Relaxed surfaces of Ba3W2O9 (R-3c)

Miller indices refer to the conventional cell with roughly a = 10.2 Å, c = 14.3 Å. A slab's termination, or an adsorbate's site, needn't be the most stable one. Unless it was free, the lattice is the bulk crystal's, which may come from another functional.

A (01-12) slab (12 Ba, 36 O and 8 W atoms), relaxed in r2SCAN:
56
Lattice="7.4941 0 0 0 10.1583 0 0 0 26.5615" pbc="T T F"
O 4.935 6.123 7.929
O 1.188 9.115 7.929
O 2.367 1.577 8.712
O 6.114 3.502 8.712
Ba 2.38 6.758 8.922
Ba 6.127 8.479 8.922
W 5.535 5.084 9.269
W 1.788 10.154 9.269
O 7.167 5.932 9.56
O 3.42 9.306 9.56
O 7.436 0.645 9.729
O 3.689 4.434 9.729
Ba 4.608 1.813 10.53
Ba 0.861 3.266 10.53
O 4.689 6.618 10.599
O 0.942 8.62 10.599
O 1.947 0.708 11.276
O 5.695 4.371 11.276
O 2.206 5.914 11.448
O 5.953 9.324 11.448
W 3.823 5.115 11.708
W 0.076 10.123 11.708
O 7.069 1.626 12.25
O 3.322 3.453 12.25
Ba 6.999 6.715 12.299
Ba 3.251 8.523 12.299
O 4.444 5.875 13.227
O 0.697 9.363 13.227
O 4.36 0.795 13.334
O 0.613 4.284 13.334
Ba 1.805 1.636 14.262
Ba 5.552 3.443 14.262
O 1.735 6.705 14.312
O 5.482 8.532 14.312
W 4.981 0.036 14.854
W 1.234 5.044 14.854
O 6.598 0.835 15.114
O 2.851 4.245 15.114
O 6.856 5.787 15.285
O 3.109 9.45 15.285
O 4.115 1.539 15.963
O 0.368 3.541 15.963
Ba 4.196 6.892 16.031
Ba 0.449 8.346 16.031
O 1.368 5.724 16.833
O 5.115 9.513 16.833
O 1.637 0.853 17.001
O 5.384 4.226 17.001
W 3.269 0.005 17.293
W 7.016 5.074 17.293
Ba 6.423 1.679 17.64
Ba 2.676 3.4 17.64
O 6.437 6.656 17.85
O 2.69 8.581 17.85
O 3.869 1.044 18.632
O 0.122 4.035 18.632

A (10-14) slab (24 Ba, 72 O and 16 W atoms), relaxed in r2SCAN with the first 56 atoms held:
112
Lattice="10.1583 0 0 0 12.6235 0 0 0 30.7675" pbc="T T F"
O 5.887 6.176 12.199
O 4.271 12.488 12.199
W 5.079 1.473 12.392
W 5.079 7.785 12.392
O 8.522 4.697 12.597
O 1.637 11.009 12.597
Ba 3.408 4.707 12.688
Ba 6.751 11.018 12.688
O 0.829 3.397 13.114
O 9.329 9.709 13.114
O 5.816 3.203 13.286
O 4.342 9.515 13.286
O 3.605 2.017 13.758
Ba 8.422 2.017 13.758
Ba 1.736 8.328 13.758
O 6.553 8.328 13.758
O 5.816 0.83 14.23
O 4.342 7.142 14.23
O 0.829 0.636 14.402
O 9.329 6.948 14.402
Ba 6.751 5.638 14.828
Ba 3.408 11.95 14.828
O 1.637 5.648 14.92
O 8.522 11.959 14.92
W 5.079 2.56 15.124
W 5.079 8.872 15.124
O 4.271 4.169 15.317
O 5.887 10.48 15.317
O 9.351 4.313 15.45
O 0.808 10.625 15.45
W 0 5.922 15.643
W 0 12.234 15.643
O 6.716 2.835 15.848
O 3.442 9.146 15.848
Ba 1.671 2.844 15.939
Ba 8.487 9.156 15.939
O 4.25 1.535 16.365
O 5.908 7.846 16.365
O 9.421 1.34 16.538
O 0.737 7.652 16.538
O 1.474 0.154 17.009
Ba 6.815 0.154 17.009
Ba 3.343 6.466 17.009
O 8.684 6.466 17.009
O 0.737 5.279 17.481
O 9.421 11.591 17.481
O 5.908 5.085 17.654
O 4.25 11.397 17.654
Ba 8.487 3.775 18.079
Ba 1.671 10.087 18.079
O 3.442 3.785 18.171
O 6.716 10.097 18.171
W 0 0.697 18.375
W 0 7.009 18.375
O 0.808 2.306 18.569
O 9.351 8.618 18.569
O 0.681 4.349 7.831
O 9.478 10.661 7.831
O 8.454 2.845 8.581
O 1.704 9.157 8.581
O 0.756 1.721 9.024
O 9.402 8.033 9.024
W 10.125 3.343 9.088
W 0.033 9.655 9.088
Ba 8.823 0.184 9.287
Ba 1.335 6.496 9.287
O 9.335 5.027 10.071
O 0.823 11.339 10.071
O 1.409 3.939 10.497
O 8.749 10.251 10.497
Ba 7.01 3.812 10.594
Ba 3.148 10.124 10.594
O 9.409 2.682 11.092
O 0.75 8.993 11.092
O 4.29 2.529 11.163
O 5.868 8.841 11.163
O 6.683 1.149 11.593
Ba 1.599 1.295 11.57
O 3.476 7.461 11.593
Ba 8.559 7.607 11.57
W 0.005 4.428 11.87
W 10.153 10.74 11.87
O 0.808 6.054 12.052
O 9.35 12.366 12.052
O 5.887 2.428 18.716
O 4.271 8.74 18.716
W 5.084 4.054 18.898
W 5.074 10.366 18.898
Ba 3.48 0.875 19.198
O 8.555 1.021 19.174
Ba 6.678 7.187 19.198
O 1.604 7.333 19.174
O 9.369 5.953 19.605
O 0.789 12.265 19.605
O 4.33 5.8 19.675
O 5.829 12.112 19.675
Ba 1.931 4.67 20.174
Ba 8.227 10.982 20.174
O 6.488 4.543 20.27
O 3.67 10.855 20.27
O 4.256 3.455 20.696
O 5.902 9.767 20.696
Ba 6.414 1.986 21.481
Ba 3.744 8.298 21.481
O 4.323 0.449 21.743
W 5.046 5.139 21.68
O 5.835 6.761 21.743
W 5.112 11.451 21.68
O 3.375 5.637 22.187
O 6.783 11.949 22.187
O 5.76 4.133 22.936
O 4.399 10.445 22.936

A (11-26) slab (30 Ba, 90 O and 20 W atoms), relaxed in r2SCAN with the first 70 atoms held:
140
Lattice="12.6235 0 0 4.449 15.5804 0 0 0 29.724" pbc="T T F"
O 6.399 3.344 12.14
O 8.65 12.865 12.325
O 7.316 15.367 12.316
O 11.33 7.815 12.435
O 10.144 10.075 12.435
O 1.388 2.446 12.477
O 12.711 4.965 12.486
O 10.512 0.486 13.008
O 6.205 8.437 13.05
O 5.019 10.698 13.05
O 16.261 13.547 12.999
O 9.033 3.146 13.169
O 7.699 5.647 13.16
O 9.95 15.169 13.345
Ba 14.02 7.398 13.44
O 12.517 9.879 13.357
Ba 11.33 12.526 13.44
Ba 4.191 2.199 13.467
W 1.113 3.895 13.526
W 7.425 3.895 13.526
O 2.722 4.726 13.506
O 9.178 8.141 14.099
W 4.475 8.971 14.078
W 10.787 8.971 14.078
Ba 7.709 10.668 14.137
Ba 0.57 0.341 14.164
O 12.007 2.988 14.247
Ba 10.503 5.468 14.164
O 6.399 13.278 14.259
O 4.201 7.219 14.444
O 2.867 9.721 14.436
O 6.881 2.169 14.554
O 5.695 4.43 14.554
O 14.011 12.381 14.596
O 12.711 14.9 14.605
O 11.812 7.902 15.119
O 10.512 10.421 15.128
O 1.756 2.791 15.17
O 13.193 5.052 15.17
O 3.25 0.001 15.28
O 9.033 13.08 15.288
O 8.068 4.233 15.477
O 5.501 9.523 15.465
Ba 9.572 1.752 15.56
Ba 6.881 6.88 15.56
Ba 4.191 12.134 15.587
W 7.425 13.83 15.646
W 13.736 13.83 15.646
O 15.345 14.66 15.625
O 4.729 2.495 16.218
W 6.338 3.325 16.198
W 12.65 3.325 16.198
Ba 3.26 5.022 16.257
Ba 13.193 10.276 16.284
Ba 10.503 15.403 16.284
O 14.574 7.633 16.379
O 12.007 12.923 16.367
O 12.375 1.574 16.564
O 11.041 4.075 16.555
O 9.562 6.735 16.716
O 8.262 9.254 16.725
O 6.881 12.103 16.674
O 5.695 14.364 16.674
O 7.363 2.256 17.238
O 6.063 4.775 17.247
O 14.379 12.726 17.289
O 13.193 14.987 17.289
O 4.585 7.435 17.408
O 3.25 9.936 17.399
O 13.675 3.877 17.584
O 15.306 14.78 7.857
O 4.572 0.515 8.133
O 10.52 13.607 8.381
O 5.31 14.447 9.005
O 12.374 1.371 9.082
Ba 13.175 13.779 9.157
W 10.026 15.136 9.22
W 16.313 15.21 9.232
O 7.199 0.339 9.319
Ba 2.419 0.823 9.665
O 10.728 9.056 10.018
O 8.334 14.178 10.021
Ba 9.565 11.754 10.057
O 4.54 10.602 10.349
O 15.723 13.53 10.319
O 10.186 0.215 10.362
O 5.96 7.998 10.432
O 4.97 0.698 10.895
O 13.508 8.781 11.04
O 12.185 11.223 10.968
O 10.68 14.044 11.037
Ba 11.4 2.342 11.327
W 5.516 9.501 11.334
W 11.886 9.452 11.339
O 7.161 10.333 11.293
Ba 5.737 13.054 11.313
O 16.981 15.512 11.352
Ba 8.66 8.04 11.452
W 8.928 14.615 11.948
Ba 7.611 0.63 11.967
Ba 14.921 11.062 12.047
O 13.607 13.79 11.959
W 15.237 14.605 11.953
O 3.86 8.577 12.147
Ba 5.057 6.146 12.165
Ba 2.394 1.075 17.559
O 8.04 14.224 17.577
Ba 9.603 11.739 17.677
Ba 12.464 6.591 17.757
W 2.972 8.187 17.776
W 9.287 8.197 17.771
O 10.917 9.011 17.765
Ba 15.864 14.761 18.272
Ba 8.674 4.879 18.397
O 7.543 7.289 18.372
Ba 6.163 9.747 18.411
O 4.739 12.468 18.431
W 6.384 13.3 18.39
W 12.637 13.349 18.385
O 13.843 8.757 18.687
O 11.015 14.021 18.684
O 2.481 6.523 18.829
O 12.338 11.579 18.756
O 5.94 14.803 19.292
O 9.888 7.006 19.362
O 8.801 9.271 19.405
O 7.36 12.2 19.375
O 3.566 8.623 19.703
Ba 14.959 11.048 19.667
O 13.795 13.746 19.706
Ba 5.032 6.398 20.059
O 12.875 6.881 20.405
W 8.21 7.592 20.492
W 14.498 7.665 20.504
O 7.701 5.85 20.642
Ba 11.349 9.023 20.567
O 6.59 8.354 20.719
O 14.004 9.194 21.343
O 2.879 6.706 21.591
O 9.218 8.021 21.867
